Relaxed structures: amorphous Nb73Bi27 oxide

A learned potential made each cell by melting and quenching, and DFT then relaxed it at 0 K.

A cell of the glass, with its volume free (Bi8Nb22O67), relaxed in r2SCAN+rVV10:
97
Lattice="11.3813 0 0 0 11.3813 0 0 0 11.3813" pbc="T T T"
O 6.838 3.814 0.046
Nb 1.567 6.382 0.103
Bi 0.855 0.755 0.159
O 5.967 1.171 0.264
O 7.879 6.793 0.435
O 10.122 8.089 0.813
O 7.283 10.387 0.795
O 2.87 2.173 0.931
O 5.375 5.956 0.926
O 2.632 4.933 0.989
Nb 8.977 9.739 0.968
O 10.209 11.105 1.126
Bi 5.211 10.766 1.201
O 0.912 6.468 1.869
O 0.98 3.244 2.328
O 1.301 0.578 2.504
O 4.127 1.052 2.726
Nb 5.141 6.588 2.685
O 5.842 8.252 2.823
O 8.676 9.201 2.778
Nb 1.614 4.952 2.943
Nb 2.476 2.037 3.09
Bi 10.675 1.073 3.233
O 3.342 6.721 3.161
Bi 9.614 6.752 3.206
O 6.003 10.891 3.313
O 3.148 3.826 3.374
O 11.117 4.96 3.567
O 6.434 2.089 4.037
O 6.026 5.648 3.989
O 1.927 8.922 4.206
Bi 7.183 9.328 4.338
Nb 5.082 0.791 4.406
O 10.707 10.688 4.381
O 10.831 7.863 4.503
O 9.359 2.469 4.604
O 8.882 5.048 4.622
O 8.024 7.312 4.621
O 0.822 2.1 4.672
O 1.799 5.659 4.823
O 3.224 1.547 4.909
Nb 2.622 7.359 4.998
Nb 0.283 9.374 5.23
O 7.985 0.174 5.314
Bi 10.654 4.005 5.393
Nb 7.728 1.926 5.479
Nb 7.308 5.643 5.544
O 4.732 10.699 5.7
O 4.2 7.546 5.931
O 6.632 3.933 6.015
O 1.479 10.879 6.067
O 5.786 1.4 6.336
Nb 1.703 1.269 6.368
O 1.463 7.882 6.481
O 6.607 6.858 6.853
O 10.687 9.148 6.957
O 8.749 5.27 7.143
O 11.276 1.339 7.242
O 8.6 2.477 7.221
O 1.602 3.37 7.231
O 3.244 1.307 7.432
Bi 4.915 3.135 7.48
O 4.029 5.289 7.538
Nb 4.934 11.196 7.55
Nb 4.829 6.85 7.774
O 0.449 5.811 7.91
Nb 0.232 7.765 7.995
O 6.186 9.923 7.994
Bi 8.267 9.162 8.144
O 8.823 11.174 8.07
O 3.488 10.395 8.445
Nb 9.884 1.208 8.527
Nb 8.55 4.084 8.479
Nb 0.891 4.147 8.676
O 3.605 7.808 8.737
O 5.636 1.273 8.829
O 10.463 3.457 8.847
O 6.685 3.867 8.785
O 9.854 7.413 8.767
O 1.093 8.528 9.353
O 5.91 6.471 9.465
O 10.836 0.459 9.85
O 8.35 2.079 9.793
O 1.553 2.692 10.012
O 2.132 5.121 9.96
O 8.588 5.375 9.975
Nb 3.137 9.313 10.001
O 4.56 3.305 10.154
Nb 6.508 2.239 10.301
O 8.722 8.986 10.339
O 11.168 6.168 10.747
Nb 9.491 7.125 10.67
O 4.759 9.441 10.755
Nb 6.683 5.614 10.918
Nb 2.961 3.481 11.036
O 2.201 10.637 11.009
O 2.643 7.812 11.374

A cell of the glass, with its volume free (Bi8Nb22O67), relaxed in r2SCAN+rVV10:
97
Lattice="11.3613 0 0 0 11.3613 0 0 0 11.3613" pbc="T T T"
O 7.363 5.834 0.025
O 3.81 4.315 0.142
O 0.667 1.349 0.182
Nb 5.752 4.812 0.153
O 0.66 8.812 0.179
Nb 0.361 10.973 0.241
Bi 2.886 2.082 0.259
O 5.28 10.95 0.915
O 6.43 3.428 1.103
O 2.385 10.948 1.136
Nb 6.051 1.458 1.19
Nb 1.823 5.034 1.169
O 5.166 6.342 1.293
Nb 3.929 9.867 1.436
O 9.382 6.484 1.798
O 4.334 1.869 1.933
O 0.321 5.471 2.048
O 2.047 3.12 2.113
O 11.087 10.79 2.064
O 2.477 7.878 2.525
O 3.138 5.297 2.621
O 5.13 8.667 2.631
O 7.048 1.239 2.703
O 8.508 9.343 2.729
Nb 4.254 6.824 2.868
Bi 7.47 7.382 2.856
O 11.053 8.142 3.157
O 7.718 4.961 3.288
Bi 1.738 0.394 3.432
Nb 10.106 9.796 3.427
O 3.659 10.461 3.403
Nb 10.41 6.015 3.53
Nb 3.289 3.262 3.715
O 9.377 0.483 3.955
O 5.14 3.568 3.99
O 5.479 6.129 4.045
Nb 1.516 8.068 4.179
O 10.394 4.318 4.266
O 1.118 9.878 4.36
O 8.964 6.97 4.493
Nb 7.68 0.973 4.595
O 3.093 1.645 4.57
Nb 6.674 4.45 4.619
O 0.597 6.403 4.576
Nb 5.08 9.671 4.558
O 3.574 7.911 4.681
O 6.068 11.232 4.707
O 6.542 8.502 4.783
O 2.381 4.23 4.913
O 7.557 2.786 5.131
O 0.406 1.082 5.154
O 9.977 9.798 5.321
Bi 0.288 3.517 5.852
Nb 10.3 0.294 6.081
O 7.074 5.47 6.238
O 8.3 0.345 6.26
O 1.652 7.984 6.25
O 4.301 9.643 6.322
Bi 7.943 7.515 6.503
O 10.017 2.195 6.611
O 4.349 6.347 6.73
Nb 3.407 7.952 6.758
O 10.316 4.735 7.176
O 5.525 3.569 7.35
O 11.174 10.963 7.564
O 9.855 7.385 7.717
Bi 8.64 3.397 7.855
Nb 5.541 5.441 8.007
Bi 2.352 10.857 7.964
O 4.146 0.735 8.281
O 6.711 6.782 8.34
O 1.2 5.031 8.387
O 3.072 8.805 8.489
Nb 10.787 5.954 8.642
O 6.968 1.527 8.709
O 8.355 10.392 8.745
Nb 5.176 2.184 8.785
O 3.31 3.188 9.032
Bi 10.194 9.302 9.028
O 0.754 7.528 9.062
O 3.987 5.936 9.174
O 9.495 2.083 9.336
O 9.098 5.24 9.344
Nb 2.576 4.747 9.624
O 5.943 4.308 9.661
Nb 8.418 0.623 9.756
O 1.545 10.399 9.902
Nb 1.919 8.261 10.375
O 10.959 5.905 10.64
O 9.078 8.021 10.587
O 5.126 1.885 10.651
O 10.078 10.992 10.652
O 1.415 3.899 11.028
Nb 9.2 6.347 11.2
O 2.201 6.392 11.158
O 7.513 0.832 11.349
O 3.594 8.738 11.342

A cell of the glass, with its volume free (Bi8Nb22O67), relaxed in r2SCAN+rVV10:
97
Lattice="11.2387 0 0 0 11.2387 0 0 0 11.2387" pbc="T T T"
O 1.377 5.008 0.013
Nb 7.282 2.764 0.171
O 9.028 8.475 0.156
O 8.704 1.102 0.254
O 6.285 9.621 0.319
Nb 2.927 4.142 0.433
Nb 1.111 10.118 0.503
O 11.232 2.878 0.765
O 3.761 2.349 1.044
O 8.66 3.812 1.003
O 3.981 5.572 0.965
O 6.368 1.601 1.401
Nb 9.763 0.082 1.495
O 0.607 0.47 1.726
O 2.333 9.302 1.673
O 10.749 9.513 1.87
O 9.723 6.34 2.023
Nb 9.337 8.151 2.092
O 7.446 7.914 2.305
O 8.402 10.318 2.274
O 1.976 3.769 2.402
O 6.873 5.33 2.418
Nb 4.803 1.704 2.468
Nb 0.253 2.523 2.542
Bi 2.854 7.148 2.518
Bi 6.263 9.715 2.483
Nb 8.718 4.715 2.642
O 4.065 0.041 2.668
O 9.809 1.385 2.93
O 4.887 7.651 2.892
O 10.483 3.955 3.146
O 7.926 3.236 3.65
O 4.325 2.988 3.727
Nb 6.322 6.589 3.702
Bi 2.126 10.536 3.732
O 9.586 8.312 3.97
O 6.409 0.961 4.103
O 1.426 2.006 4.118
O 3.049 5.624 4.159
Nb 2.583 3.845 4.285
O 8.368 5.968 4.383
O 2.376 8.402 4.367
Nb 8.294 1.75 4.773
O 6.84 8.221 4.813
O 5.68 5.62 5.071
O 3.378 0.171 5.335
O 0.996 4.434 5.351
O 9.295 0.184 5.465
O 9.668 2.99 5.488
Nb 9.258 7.295 5.545
O 11.145 8.468 5.843
O 0.807 11.03 5.755
Bi 5.371 1.002 6.006
O 3.076 2.911 5.976
Bi 1.706 7.309 6.122
Nb 2.012 1.365 6.305
O 7.373 2.118 6.317
O 10.444 6.051 6.3
Nb 10.449 10.182 6.346
Nb 10.867 3.924 6.545
O 8.792 8.973 6.546
O 6.447 10.488 6.561
O 4.846 8.162 6.697
Nb 6.682 8.665 6.685
Bi 7.035 4.735 6.752
O 7.765 6.79 6.822
O 0.469 2.283 6.978
O 9.09 4.466 7.697
O 2.402 8.614 7.652
O 2.736 0.984 7.92
O 10.652 10.25 8.191
O 0.359 4.631 8.334
O 11.065 7.499 8.549
Nb 4.086 8.606 8.461
O 6.024 5.332 8.57
Nb 9.912 5.923 8.729
O 6.299 8.48 8.689
O 4.289 10.282 9.083
Bi 8.964 0.794 9.314
O 8.777 7.323 9.334
O 8.409 9.807 9.424
O 10.44 2.347 9.501
O 7.262 2.242 9.646
O 4.059 7.171 9.712
Nb 10.195 8.857 9.657
Bi 3.602 1.141 9.851
O 3.915 4.239 10.007
Nb 0.317 3.617 10.133
O 1.979 2.701 10.207
Nb 5.212 5.644 10.177
O 10.106 5.102 10.327
Nb 7.224 8.5 10.414
O 2.194 11.079 10.632
O 0.525 8.589 10.755
O 10.497 10.745 10.833
O 6.559 6.83 10.959
O 6.148 4.165 11.236

A cell of the glass, with its volume free (Bi8Nb22O67), relaxed in r2SCAN+rVV10:
97
Lattice="11.4955 0 0 0 11.4955 0 0 0 11.4955" pbc="T T T"
O 7.946 8.213 0.242
Nb 3.898 5.8 0.913
O 2.76 1.571 0.965
O 5.796 9.422 1.085
Nb 1.3 0.001 1.271
O 3.448 3.947 1.264
O 5.702 2.355 1.434
O 5.274 6.973 1.386
O 8.426 11.098 1.404
O 2.651 10.341 1.527
O 11.452 7.063 1.624
O 11.369 10.173 1.628
Nb 7.073 7.904 1.772
O 7.446 5.97 2.062
O 2.693 6.452 2.207
Nb 2.258 2.777 2.396
Nb 10.771 8.571 2.428
O 0.909 1.417 2.578
O 1.069 4.289 2.598
Bi 4.389 9.689 2.678
O 8.966 7.942 2.782
O 4.688 0.281 3.019
O 9.817 1.478 3.008
Nb 8.713 0.076 3.105
Bi 10.24 3.668 3.063
Nb 5.405 1.971 3.186
Nb 1.039 6.249 3.235
O 7.069 9.502 3.153
O 5.541 4.175 3.353
O 7.153 1.218 3.568
O 3.477 2.594 3.746
Nb 6.952 5.272 3.756
O 0.547 8.191 3.785
O 9.838 9.973 3.848
O 10.807 5.733 3.98
O 8.434 4.265 4.141
O 6.755 7.299 4.196
Nb 8.211 8.956 4.564
O 1.964 5.946 4.809
O 4.682 8.787 4.968
O 8.014 10.955 5.048
O 10.888 3.338 5.059
O 2.514 10.791 5.179
O 11.208 0.538 5.335
O 5.824 2.377 5.282
O 9.2 7.539 5.618
O 6.358 5.435 5.682
Bi 0.485 9.971 5.679
Nb 6.977 0.95 5.801
O 8.642 1.97 5.866
Bi 4.495 4.111 6.023
Bi 9.996 5.539 6.041
Nb 5.722 7.369 6.01
O 5.345 11.288 5.972
O 4.08 6.453 6.159
O 7.162 8.914 6.193
Nb 3.917 10.111 6.191
Nb 10.525 1.874 6.276
O 2.183 8.501 6.316
Nb 2.066 6.708 6.665
O 0.245 6.478 6.772
O 3.409 2.34 6.975
O 9.837 9.619 7.059
O 4.81 8.637 7.374
O 0.385 2.717 7.484
O 2.526 4.796 7.587
Nb 8.528 8.143 7.602
O 7.005 0.941 7.694
O 6.846 7.009 7.67
O 0.534 10.925 7.709
O 9.802 1.01 7.955
O 3.174 10.337 8.024
Nb 2.134 2.744 8.174
O 5.099 4.661 8.228
O 9.372 6.694 8.205
O 2.696 7.09 8.523
Nb 10.011 10.67 8.695
O 2.292 1.117 9.134
O 8.472 9.393 9.088
Nb 7.884 1.633 9.214
O 7.972 3.465 9.152
Nb 4.12 8.746 9.188
Nb 3.525 5.468 9.258
Nb 1.615 10.794 9.31
Bi 6.737 5.502 9.395
O 4.93 6.997 9.62
O 2.758 3.708 9.792
O 11.292 9.93 9.778
O 5.382 9.796 9.856
O 8.98 0.245 10.085
O 2.559 9.396 10.192
O 6.518 1.313 10.389
O 5.015 4.743 10.852
O 0.965 0.196 10.994
O 2.814 6.188 10.962
Bi 7.231 10.35 11.07
Bi 4.451 2.527 11.161

A cell of the glass, with its volume free (Bi8Nb22O67), relaxed in r2SCAN+rVV10:
97
Lattice="11.5756 0 0 0 11.5756 0 0 0 11.5756" pbc="T T T"
O 2.057 4.642 0.14
Nb 5.611 3.389 0.166
Nb 5.7 8.167 0.308
O 6.829 9.764 0.373
O 4.015 6.922 0.558
O 7.127 4.097 0.694
O 1.291 2.346 0.847
Nb 8.638 9.915 1.124
O 5.532 1.742 1.214
O 4.303 4.381 1.4
O 10.671 9.769 1.381
O 8.766 0.117 1.59
O 4.559 9.44 1.601
O 10.529 5.282 1.661
Nb 2.335 3.621 1.915
O 6.056 7.104 1.942
O 1.765 9.76 1.945
Nb 4.368 6.148 2.339
O 8.362 8.725 2.496
O 3.395 2.364 2.667
Nb 5.359 1.176 3.018
Nb 3.388 9.578 2.952
Nb 0.102 10.054 2.972
O 0.932 3.594 3.203
O 2.815 5.221 3.206
O 3.402 7.596 3.186
Nb 10.826 4.601 3.323
O 3.795 11.473 3.321
O 6.651 11.568 3.283
O 10.944 0.084 3.473
O 9.776 3.154 3.488
Bi 7.765 6.917 3.541
Bi 8.863 0.952 3.589
O 6.457 2.705 3.65
O 5.47 5.287 3.779
O 11.019 8.556 3.831
O 0.558 6.044 4.343
O 9.782 5.847 4.423
O 1.59 10.182 4.409
Bi 2.467 1.309 4.591
O 6.208 7.834 4.677
O 4.545 1.844 4.885
Nb 5.376 3.719 4.867
O 3.972 9.362 5.014
Nb 2.401 5.938 5.096
O 8.684 10.822 5.091
Nb 10.852 7.289 5.329
O 8.81 7.87 5.292
O 3.501 4.143 5.457
O 3.818 6.861 5.811
O 1.36 7.861 5.771
Nb 2.325 9.511 6.049
Nb 5.325 8.15 6.233
O 6.369 4.051 6.34
Nb 8.534 9.516 6.28
O 2.697 11.541 6.286
O 10.571 9.057 6.462
O 1.734 2.307 6.734
O 1.644 5.208 6.65
O 6.677 9.49 6.805
O 10.728 6.331 6.993
O 11.323 0.296 7.299
Nb 2.812 3.886 7.469
O 5.991 6.964 7.488
O 3.827 9.08 7.521
O 1.385 10.042 7.691
Nb 1.503 0.699 7.776
O 4.043 2.341 8
O 4.141 5.074 7.992
O 9.014 10.407 8.024
O 8.505 7.83 8.229
Nb 10.932 10.132 8.169
Bi 6.286 5.022 8.372
Nb 9.875 6.659 8.651
O 11.16 8.294 8.888
O 2.879 0.058 9.039
O 8.832 5.153 9.019
O 1.972 4.165 9.173
Nb 3.595 9.808 9.301
O 1.016 1.711 9.351
Nb 4.495 1.408 9.573
Bi 7.476 9.252 9.55
O 5.082 11.138 9.762
O 11.364 10.651 9.897
O 6.064 2.379 10.092
O 4.852 8.606 10.174
Bi 3.202 5.895 10.305
O 2.245 9.087 10.258
O 5.024 4.854 10.453
O 10.512 6.535 10.508
Nb 1.159 3.029 10.671
O 11.008 3.599 10.674
O 3.472 2.249 10.824
O 7.023 7.37 10.863
O 9.194 9.294 10.916
Bi 0.032 8.781 10.982
Bi 9.414 4.87 11.321
